Relaxed surfaces of MnCo3O8 (Cmmm)

Miller indices refer to the conventional cell with roughly a = 6.1 Å, b = 6.1 Å, c = 5.7 Å. A slab's termination, or an adsorbate's site, needn't be the most stable one. Unless it was free, the lattice is the bulk crystal's, which may come from another functional.

A (010) slab (12 Co, 4 Mn and 32 O atoms, net moment 8.3 μB), relaxed in r2SCAN:
48
Lattice="5.6938 0 0 0 6.0553 0 0 0 25.7095" pbc="T T F"
O 1.468 0 7.075
O 4.225 0 7.075
O 0 1.879 8.108
O 0 4.177 8.108
Mn 0 0 8.17
Co 2.847 0 8.239
O 2.847 1.879 8.184
O 2.847 4.176 8.184
Co 1.422 3.028 8.353
Co 4.272 3.028 8.353
O 1.426 0 9.435
O 4.268 0 9.435
O 1.427 3.028 10.217
O 4.266 3.028 10.217
Co 1.43 0 11.291
Co 4.264 0 11.291
O 0 1.166 11.292
O 2.847 1.184 11.318
O 0 4.889 11.292
O 2.847 4.871 11.318
Mn 0 3.028 11.366
Co 2.847 3.028 11.42
O 1.418 3.028 12.59
O 4.276 3.028 12.59
O 1.418 0 13.119
O 4.276 0 13.119
Mn 0 0 14.343
Co 2.847 0 14.29
O 2.847 1.843 14.392
O 0 1.861 14.417
Co 1.43 3.028 14.418
Co 4.264 3.028 14.418
O 0 4.194 14.417
O 2.847 4.212 14.392
O 1.427 0 15.492
O 4.266 0 15.492
O 1.426 3.028 16.274
O 4.268 3.028 16.274
Co 1.422 0 17.356
Co 4.272 0 17.356
O 2.847 1.149 17.526
Mn 0 3.028 17.54
Co 2.847 3.028 17.47
O 2.847 4.907 17.526
O 0 1.149 17.602
O 0 4.906 17.602
O 1.468 3.028 18.635
O 4.225 3.028 18.635

A (100) slab (12 Co, 4 Mn and 32 O atoms, net moment 4 μB), relaxed in r2SCAN:
48
Lattice="5.6938 0 0 0 6.0337 0 0 0 25.7302" pbc="T T F"
O 0 0 7.098
O 2.847 0 7.107
Co 1.429 0 8.247
Co 4.264 0 8.247
O 1.426 1.862 8.162
O 4.268 1.862 8.162
O 1.426 4.172 8.162
O 4.268 4.172 8.162
Mn 0 3.017 8.426
Co 2.847 3.017 8.362
O 0 0 9.437
O 2.847 0 9.458
O 0 3.017 10.197
O 2.847 3.017 10.223
Mn 0 0 11.3
Co 2.847 0 11.303
O 1.429 1.193 11.325
O 4.265 1.193 11.325
O 1.429 4.841 11.325
O 4.265 4.841 11.325
Co 1.444 3.017 11.399
Co 4.249 3.017 11.399
O 0 3.017 12.553
O 2.847 3.017 12.577
O 0 0 13.177
O 2.847 0 13.153
Co 1.444 0 14.331
Co 4.249 0 14.331
O 1.429 1.824 14.405
O 4.265 1.824 14.405
Mn 0 3.017 14.43
Co 2.847 3.017 14.427
O 1.429 4.21 14.405
O 4.265 4.21 14.405
O 0 0 15.534
O 2.847 0 15.508
O 0 3.017 16.294
O 2.847 3.017 16.272
Mn 0 0 17.305
Co 2.847 0 17.368
Co 1.429 3.017 17.483
Co 4.264 3.017 17.483
O 1.426 1.155 17.569
O 4.268 1.155 17.569
O 1.426 4.879 17.569
O 4.268 4.879 17.569
O 0 3.017 18.632
O 2.847 3.017 18.623

A (310) slab (18 Co, 6 Mn and 48 O atoms, net moment 8 μB), relaxed in r2SCAN with the first 32 atoms held:
72
Lattice="5.6938 0 0 0 9.5436 0 0 0 26.3078" pbc="T T F"
O 1.427 0.772 10.968
O 4.267 0.772 10.968
O 0 5.131 11.198
O 2.847 5.137 11.18
Mn 0 1.9 11.346
Co 2.847 1.9 11.346
O 0 8.213 11.493
O 2.847 8.208 11.511
O 1.427 3.029 11.723
O 4.267 3.029 11.723
Co 1.432 4.762 12.303
Co 4.262 4.762 12.303
O 1.427 6.494 12.883
O 4.267 6.494 12.883
O 0 1.31 13.112
O 2.847 1.315 13.095
Mn 0 7.623 13.26
Co 2.847 7.623 13.26
O 0 4.392 13.408
O 2.847 4.386 13.425
O 1.427 8.751 13.637
O 4.267 8.751 13.637
Co 1.432 0.94 14.217
Co 4.262 0.94 14.217
O 1.427 2.673 14.797
O 4.267 2.673 14.797
O 0 7.032 15.026
O 2.847 7.037 15.009
Mn 0 3.801 15.174
Co 2.847 3.801 15.174
O 0 0.57 15.322
O 2.847 0.564 15.339
O 1.436 8.549 6.976
O 4.258 8.549 6.976
O 0 3.267 7.341
O 2.847 3.27 7.356
Mn 0 9.462 7.55
Co 2.847 9.54 7.517
O 1.427 1.184 7.67
O 4.267 1.184 7.67
Co 1.428 2.879 8.429
Co 4.265 2.879 8.429
O 1.42 4.695 8.912
O 4.273 4.695 8.912
O 0 9.011 9.262
O 2.847 8.995 9.307
Mn 0 5.703 9.519
Co 2.847 5.719 9.496
O 0 2.489 9.551
O 2.847 2.489 9.577
O 1.422 6.901 9.659
O 4.272 6.901 9.659
Co 1.442 8.589 10.397
Co 4.252 8.589 10.397
O 1.428 4.919 15.52
O 4.265 4.919 15.52
Co 1.428 6.625 16.145
Co 4.266 6.625 16.145
O 1.412 8.336 16.857
O 4.282 8.336 16.857
O 0 3.267 16.965
O 2.847 3.304 16.957
Mn 0 9.537 17.013
Co 2.847 9.464 17.084
O 0 6.231 17.229
O 2.847 6.252 17.226
O 1.413 0.964 17.678
O 4.281 0.964 17.678
Co 1.424 2.854 18.084
Co 4.27 2.854 18.084
O 0 2.919 19.192
O 2.847 2.886 19.184

A (110) slab (9 Co, 3 Mn and 24 O atoms, net moment 6 μB), relaxed in r2SCAN with the first 16 atoms held:
36
Lattice="4.2741 0 0 0 5.6938 0 0 0 26.6433" pbc="T T F"
O 3.435 1.427 10.955
O 3.435 4.267 10.955
O 1.319 0 11.427
O 1.306 2.847 11.414
Co 2.145 1.432 12.25
Co 2.145 4.262 12.25
O 2.97 0 13.072
O 2.983 2.847 13.085
O 0.855 1.427 13.544
O 0.855 4.267 13.544
Mn 0.015 0 14.387
Co 0.015 2.847 14.387
O 3.45 1.427 15.229
O 3.45 4.267 15.229
O 1.335 0 15.701
O 1.322 2.847 15.688
O 1.614 0 6.981
O 1.658 2.847 6.966
Co 2.166 1.425 7.945
Co 2.166 4.269 7.945
O 3.14 0 8.64
O 3.149 2.847 8.677
O 0.883 1.427 9.31
O 0.883 4.267 9.31
Mn 0.038 0 10.088
Co 0.004 2.847 10.142
Co 2.161 1.443 16.516
Co 2.161 4.251 16.516
O 3.052 0 17.335
O 3.025 2.847 17.296
O 1.017 1.426 17.957
O 1.017 4.267 17.957
Mn 4.225 0 18.657
Co 0.034 2.847 18.653
O 3.686 1.432 19.587
O 3.686 4.262 19.587
